Relaxed structures from a DFT study of AlEt3 adsorbed on Si0.5Ge0.5(100)-(2×1), with one H on each dimer atom

They can include metastable forms and reference structures, such as a clean host or a free molecule. Learned potentials proposed many of the starting structures, and made any amorphous part.

A slab (AlC6Ge28H39Si28), relaxed in r2SCAN+rVV10 with the first 32 atoms held:
102
Lattice="11.0667 0 0 0 11.0667 0 0 0 32" pbc="T T F"
H 3.598 0.842 5.015
H 9.121 0.841 5.006
H 4.704 1.916 5.021
H 10.257 1.954 5.036
H 0.807 3.582 5.037
H 6.372 3.599 5.017
H 1.93 4.685 5.029
H 7.483 4.721 5.046
H 9.133 6.326 5.044
H 3.584 6.371 5
H 4.724 7.489 5.036
H 10.237 7.505 5.044
H 0.831 9.102 5.049
H 6.342 9.119 5.042
H 1.928 10.234 5.017
H 7.467 10.225 5.018
Ge 2.767 0 5.959
Ge 8.3 0 5.959
Si 0 2.767 5.959
Ge 5.533 2.767 5.959
Ge 2.767 5.533 5.959
Si 8.3 5.533 5.959
Si 0 8.3 5.959
Si 5.533 8.3 5.959
Si 1.383 1.383 7.343
Ge 6.917 1.383 7.343
Si 4.15 4.15 7.343
Ge 9.683 4.15 7.343
Si 1.383 6.917 7.343
Si 6.917 6.917 7.343
Ge 4.15 9.683 7.343
Ge 9.683 9.683 7.343
Si 2.725 2.809 8.672
Si 0.053 5.513 8.703
Ge 5.532 5.533 8.722
Ge 2.753 8.276 8.742
Si 8.261 8.302 8.687
Si 5.55 11.047 8.714
Ge 11.064 0.044 8.762
Ge 8.33 2.741 8.787
Ge 4.122 1.391 9.979
Ge 9.668 6.899 9.986
Si 1.373 4.132 10.135
Si 6.931 4.163 10.063
Si 1.394 9.697 10.059
Si 9.713 1.399 10.229
Ge 4.159 6.917 10.225
Ge 6.907 9.663 10.165
Si 2.77 11.064 11.341
Ge 5.53 2.779 11.372
Si 8.28 5.545 11.353
Ge 11.054 8.319 11.374
Si 0.038 2.77 11.57
Ge 2.737 5.486 11.631
Si 5.542 8.299 11.636
Ge 8.336 11.056 11.632
Si 1.46 1.295 12.805
Ge 9.636 4.239 12.84
Si 6.991 6.835 12.845
Si 4.099 9.791 12.815
Ge 6.825 1.432 12.929
Ge 1.274 6.961 12.95
Si 9.769 9.604 12.913
Ge 4.23 4.075 12.974
Ge 2.245 8.909 14.048
Si 4.989 0.462 14.117
Ge 7.795 3.309 14.146
Si 6.094 5.061 14.116
Ge 8.784 7.788 14.133
Si 0.488 10.617 14.057
Ge 3.246 2.174 14.15
Si 10.496 6.047 14.154
H 3.526 5.885 15.412
H 5.336 0.043 15.505
H 5.809 5.462 15.519
H 10.801 5.63 15.55
H 2.729 8.694 15.521
H 0.173 11.013 15.46
H 2.788 2.482 15.581
H 8.208 2.969 15.588
H 8.353 8.159 15.558
H 5.216 8.545 15.909
H 2.019 5.188 15.957
C 2.906 5.726 16.307
H 0.066 8.135 16.581
H 4.071 3.938 16.873
H 5.69 7.267 17.012
C 5.348 8.304 16.971
Al 2.493 7.51 17.055
C 3.68 4.862 17.314
H 6.171 8.928 17.335
C 0.658 8.083 17.508
H 4.535 5.394 17.738
H 1.065 10.226 17.672
C 4.052 8.504 17.767
H 3.804 9.571 17.817
H 0.159 7.303 18.099
H 3.044 4.565 18.152
C 0.581 9.427 18.242
H 10.619 9.747 18.435
H 4.219 8.206 18.812
H 1.093 9.383 19.207

A slab (AlC6Ge28H39Si28), relaxed in r2SCAN+rVV10 with the first 32 atoms held:
102
Lattice="11.0667 0 0 0 11.0667 0 0 0 32" pbc="T T F"
H 3.598 0.842 5.015
H 9.121 0.841 5.006
H 4.704 1.916 5.021
H 10.257 1.954 5.036
H 0.807 3.582 5.037
H 6.372 3.599 5.017
H 1.93 4.685 5.029
H 7.483 4.721 5.046
H 9.133 6.326 5.044
H 3.584 6.371 5
H 4.724 7.489 5.036
H 10.237 7.505 5.044
H 0.831 9.102 5.049
H 6.342 9.119 5.042
H 1.928 10.234 5.017
H 7.467 10.225 5.018
Ge 2.767 0 5.959
Ge 8.3 0 5.959
Si 0 2.767 5.959
Ge 5.533 2.767 5.959
Ge 2.767 5.533 5.959
Si 8.3 5.533 5.959
Si 0 8.3 5.959
Si 5.533 8.3 5.959
Si 1.383 1.383 7.343
Ge 6.917 1.383 7.343
Si 4.15 4.15 7.343
Ge 9.683 4.15 7.343
Si 1.383 6.917 7.343
Si 6.917 6.917 7.343
Ge 4.15 9.683 7.343
Ge 9.683 9.683 7.343
Si 2.726 2.808 8.675
Si 0.053 5.512 8.701
Ge 5.532 5.532 8.722
Ge 2.754 8.275 8.743
Si 8.259 8.303 8.688
Si 5.549 11.049 8.714
Ge 11.066 0.042 8.761
Ge 8.331 2.739 8.788
Ge 4.118 1.386 9.986
Ge 9.672 6.904 9.981
Si 1.373 4.133 10.136
Si 6.929 4.16 10.062
Si 1.396 9.697 10.058
Si 9.715 1.395 10.228
Ge 4.161 6.914 10.225
Ge 6.903 9.666 10.166
Si 8.286 5.544 11.342
Ge 5.531 2.774 11.377
Ge 11.059 8.317 11.371
Si 2.771 11.054 11.352
Si 0.043 2.764 11.569
Ge 2.727 5.497 11.633
Si 5.532 8.307 11.638
Ge 8.338 11.053 11.633
Si 1.459 1.287 12.809
Ge 9.642 4.24 12.831
Si 7.004 6.851 12.825
Si 4.078 9.774 12.839
Ge 6.825 1.424 12.934
Si 9.776 9.603 12.909
Ge 4.205 4.061 12.973
Ge 1.289 6.99 12.957
Si 6.105 5.049 14.045
Si 4.998 0.44 14.124
Ge 7.808 3.3 14.142
Si 10.52 6.038 14.139
Ge 8.804 7.776 14.127
Ge 2.252 8.904 14.131
Si 0.495 10.607 14.06
Ge 3.252 2.148 14.161
H 3.12 6.33 15.44
H 5.35 0.02 15.511
H 5.874 5.54 15.458
H 10.82 5.606 15.532
H 0.152 11.026 15.451
H 2.8 2.46 15.592
H 8.21 2.989 15.59
H 8.373 8.143 15.553
H 2.643 8.62 15.585
H 2.41 4.792 15.87
H 5.834 7.938 16.043
C 2.954 5.647 16.286
H 5.433 2.793 16.392
H 1.17 6.776 16.928
Al 4.728 5.167 17.017
C 5.554 8.009 17.101
H 4.514 8.345 17.122
C 2.091 6.352 17.343
C 5.28 3.301 17.356
H 6.16 8.811 17.534
H 4.444 2.753 17.812
H 7.391 3.679 17.785
C 5.731 6.668 17.826
H 2.626 7.175 17.825
H 6.796 6.408 17.875
H 1.79 5.661 18.136
C 6.538 3.151 18.22
H 6.839 2.106 18.35
H 5.422 6.779 18.875
H 6.388 3.571 19.217

A slab (AlC6Ge28H39Si28), relaxed in r2SCAN+rVV10 with the first 32 atoms held:
102
Lattice="11.0667 0 0 0 11.0667 0 0 0 32" pbc="T T F"
H 3.598 0.842 5.015
H 9.121 0.841 5.006
H 4.704 1.916 5.021
H 10.257 1.954 5.036
H 0.807 3.582 5.037
H 6.372 3.599 5.017
H 1.93 4.685 5.029
H 7.483 4.721 5.046
H 9.133 6.326 5.044
H 3.584 6.371 5
H 4.724 7.489 5.036
H 10.237 7.505 5.044
H 0.831 9.102 5.049
H 6.342 9.119 5.042
H 1.928 10.234 5.017
H 7.467 10.225 5.018
Ge 2.767 0 5.959
Ge 8.3 0 5.959
Si 0 2.767 5.959
Ge 5.533 2.767 5.959
Ge 2.767 5.533 5.959
Si 8.3 5.533 5.959
Si 0 8.3 5.959
Si 5.533 8.3 5.959
Si 1.383 1.383 7.343
Ge 6.917 1.383 7.343
Si 4.15 4.15 7.343
Ge 9.683 4.15 7.343
Si 1.383 6.917 7.343
Si 6.917 6.917 7.343
Ge 4.15 9.683 7.343
Ge 9.683 9.683 7.343
Si 2.725 2.809 8.676
Si 0.052 5.514 8.704
Ge 5.53 5.534 8.718
Ge 2.752 8.276 8.742
Si 8.26 8.304 8.69
Si 5.549 11.049 8.715
Ge 11.065 0.042 8.759
Ge 8.332 2.74 8.786
Ge 4.119 1.389 9.987
Ge 9.671 6.903 9.989
Si 1.37 4.133 10.139
Si 6.926 4.16 10.053
Si 1.396 9.699 10.057
Si 9.718 1.398 10.225
Ge 4.157 6.913 10.222
Ge 6.907 9.669 10.168
Si 8.272 5.544 11.341
Ge 5.531 2.782 11.372
Ge 11.059 8.323 11.377
Si 2.767 11.059 11.35
Si 0.043 2.762 11.575
Ge 2.733 5.486 11.634
Si 5.531 8.304 11.629
Ge 8.344 11.064 11.633
Si 1.463 1.288 12.822
Ge 9.617 4.224 12.827
Si 6.981 6.838 12.825
Si 4.082 9.775 12.823
Ge 6.835 1.443 12.929
Si 9.784 9.62 12.914
Ge 4.226 4.072 12.976
Ge 1.309 6.999 12.956
Si 5.009 0.442 14.098
Si 6.071 5.089 14.117
Si 10.484 6.072 14.065
Ge 8.771 7.805 14.105
Ge 2.272 8.908 14.14
Si 0.506 10.608 14.082
Ge 3.271 2.151 14.15
Ge 7.773 3.33 14.164
H 2.36 4.723 15.404
H 5.358 0.021 15.486
H 5.764 5.533 15.506
H 10.695 5.588 15.482
H 8.359 8.143 15.543
H 0.163 11.028 15.473
H 2.851 2.434 15.595
H 8.192 2.993 15.603
H 2.696 8.6 15.581
H 3.106 6.253 15.804
H 10.769 3.151 16.013
C 2.563 5.408 16.241
H 0.145 8.296 16.44
H 4.346 4.252 16.833
Al 0.811 5.901 17.015
H 1.017 2.717 17.087
C 11.047 3.063 17.07
C 3.447 4.694 17.275
C 0.277 7.764 17.395
H 10.434 2.259 17.491
H 2.912 3.884 17.779
C 10.881 4.393 17.817
H 9.221 7.391 17.768
H 9.818 4.655 17.881
H 1.106 8.296 17.88
H 3.785 5.385 18.052
C 10.068 7.902 18.235
H 9.772 8.944 18.387
H 0.133 4.266 18.861
H 10.193 7.453 19.224

A slab (AlC6Ge28H39Si28), relaxed in r2SCAN+rVV10 with the first 32 atoms held:
102
Lattice="11.0667 0 0 0 11.0667 0 0 0 32" pbc="T T F"
H 3.598 0.842 5.015
H 9.121 0.841 5.006
H 4.704 1.916 5.021
H 10.257 1.954 5.036
H 0.807 3.582 5.037
H 6.372 3.599 5.017
H 1.93 4.685 5.029
H 7.483 4.721 5.046
H 9.133 6.326 5.044
H 3.584 6.371 5
H 4.724 7.489 5.036
H 10.237 7.505 5.044
H 0.831 9.102 5.049
H 6.342 9.119 5.042
H 1.928 10.234 5.017
H 7.467 10.225 5.018
Ge 2.767 0 5.959
Ge 8.3 0 5.959
Si 0 2.767 5.959
Ge 5.533 2.767 5.959
Ge 2.767 5.533 5.959
Si 8.3 5.533 5.959
Si 0 8.3 5.959
Si 5.533 8.3 5.959
Si 1.383 1.383 7.343
Ge 6.917 1.383 7.343
Si 4.15 4.15 7.343
Ge 9.683 4.15 7.343
Si 1.383 6.917 7.343
Si 6.917 6.917 7.343
Ge 4.15 9.683 7.343
Ge 9.683 9.683 7.343
Si 2.725 2.805 8.673
Si 0.05 5.512 8.702
Ge 5.534 5.535 8.722
Ge 2.755 8.278 8.742
Si 8.256 8.303 8.686
Si 5.55 11.045 8.714
Ge 11.065 0.047 8.762
Ge 8.331 2.742 8.788
Ge 4.12 1.384 9.984
Ge 9.659 6.897 9.981
Si 1.369 4.127 10.132
Si 6.933 4.166 10.063
Si 1.399 9.703 10.057
Si 9.714 1.4 10.23
Ge 4.165 6.922 10.224
Ge 6.905 9.663 10.169
Ge 5.532 2.777 11.364
Si 8.279 5.546 11.364
Ge 11.043 8.327 11.35
Si 2.773 11.058 11.361
Si 0.038 2.769 11.578
Ge 2.736 5.486 11.61
Si 5.544 8.301 11.65
Ge 8.336 11.058 11.631
Si 1.463 1.297 12.819
Si 4.102 9.786 12.847
Ge 6.826 1.436 12.926
Ge 9.636 4.24 12.853
Si 6.993 6.837 12.861
Ge 1.268 6.967 12.902
Si 9.773 9.606 12.904
Ge 4.228 4.077 12.954
Ge 2.234 8.887 14.046
Si 4.994 0.476 14.125
Si 6.078 5.06 14.116
Si 10.519 6.053 14.144
Ge 8.8 7.79 14.132
Si 0.491 10.611 14.06
Ge 3.252 2.188 14.155
Ge 7.786 3.312 14.152
H 5.353 0.085 15.516
H 5.752 5.435 15.517
H 10.873 5.66 15.537
H 2.567 8.483 15.516
H 0.169 11.003 15.462
H 2.821 2.528 15.588
H 8.192 2.968 15.594
H 5.45 7.778 15.645
H 8.39 8.179 15.556
H 2.604 5.886 15.678
H 5.954 9.179 16.553
C 2.763 5.648 16.737
C 5.429 8.223 16.651
H 3.794 5.297 16.823
H 2.97 10.946 16.924
H 2.114 4.798 16.97
Al 3.55 8.485 17.213
H 7.208 7.085 17.293
C 2.5 6.861 17.639
H 1.434 7.119 17.613
C 6.191 7.314 17.629
H 0.746 9.825 17.56
H 5.683 6.357 17.779
C 2.88 10.254 17.775
C 1.437 10.253 18.293
H 1.069 0.189 18.532
H 3.55 10.677 18.535
H 6.282 7.78 18.615
H 2.694 6.582 18.684
H 1.339 9.649 19.198

A slab (AlC6Ge28H39Si28), relaxed in r2SCAN+rVV10 with the first 32 atoms held:
102
Lattice="11.0667 0 0 0 11.0667 0 0 0 32" pbc="T T F"
H 3.598 0.842 5.015
H 9.121 0.841 5.006
H 4.704 1.916 5.021
H 10.257 1.954 5.036
H 0.807 3.582 5.037
H 6.372 3.599 5.017
H 1.93 4.685 5.029
H 7.483 4.721 5.046
H 9.133 6.326 5.044
H 3.584 6.371 5
H 4.724 7.489 5.036
H 10.237 7.505 5.044
H 0.831 9.102 5.049
H 6.342 9.119 5.042
H 1.928 10.234 5.017
H 7.467 10.225 5.018
Ge 2.767 0 5.959
Ge 8.3 0 5.959
Si 0 2.767 5.959
Ge 5.533 2.767 5.959
Ge 2.767 5.533 5.959
Si 8.3 5.533 5.959
Si 0 8.3 5.959
Si 5.533 8.3 5.959
Si 1.383 1.383 7.343
Ge 6.917 1.383 7.343
Si 4.15 4.15 7.343
Ge 9.683 4.15 7.343
Si 1.383 6.917 7.343
Si 6.917 6.917 7.343
Ge 4.15 9.683 7.343
Ge 9.683 9.683 7.343
Si 5.542 -0.001 8.711
Si 2.743 2.8 8.676
Si 0.034 5.517 8.707
Ge 5.531 5.536 8.722
Ge 2.752 8.28 8.74
Si 8.268 8.278 8.687
Ge 11.06 0.051 8.757
Ge 8.336 2.739 8.791
Ge 4.15 1.414 10.032
Ge 9.638 6.867 10.04
Si 1.393 9.71 10.047
Si 1.367 4.123 10.097
Si 6.935 4.167 10.06
Ge 6.91 9.668 10.108
Si 9.717 1.398 10.238
Ge 4.158 6.92 10.219
Si 2.764 0.003 11.351
Ge 5.591 2.812 11.438
Si 8.236 5.496 11.44
Ge 11.051 8.327 11.354
Si 0.057 2.784 11.56
Ge 2.707 5.475 11.584
Si 5.544 8.35 11.585
Ge 8.32 11.026 11.593
Si 1.459 1.3 12.821
Si 6.95 6.905 12.836
Si 4.077 9.78 12.813
Ge 6.88 1.4 12.945
Ge 9.643 4.182 12.892
Ge 1.285 6.983 12.905
Si 9.78 9.617 12.895
Ge 4.203 4.102 12.958
Si 5.005 0.443 14.094
Si 10.526 6.05 14.119
Ge 8.802 7.793 14.111
Ge 2.263 8.876 14.099
Si 0.512 10.594 14.06
Ge 3.269 2.174 14.153
Si 5.418 5.752 14.2
Ge 8.455 2.612 14.357
H 9.553 1.52 14.473
H 4.383 6.752 14.605
H 10.893 5.713 15.526
H 2.664 8.541 15.546
H 0.188 10.976 15.467
H 5.327 11.058 15.48
H 2.847 2.5 15.598
H 7.283 5.125 15.624
H 8.402 8.167 15.551
C 6.205 5.189 15.85
H 5.791 4.194 16.074
H 10.861 3.449 16.579
Al 7.784 3.264 16.653
H 6.313 7.157 16.757
H 5.582 1.945 16.887
H 7.455 0.233 17.028
C 5.959 6.156 17.008
H 4.893 6.228 17.227
H 9.243 5.294 17.252
C 6.453 2.116 17.529
C 10.505 3.57 17.606
C 9.14 4.279 17.652
C 7.081 0.763 17.909
H 6.474 5.839 17.919
H 10.459 2.568 18.043
H 0.209 4.122 18.151
H 6.365 0.099 18.401
H 6.069 2.612 18.429
H 7.926 0.886 18.592
H 8.82 4.4 18.694
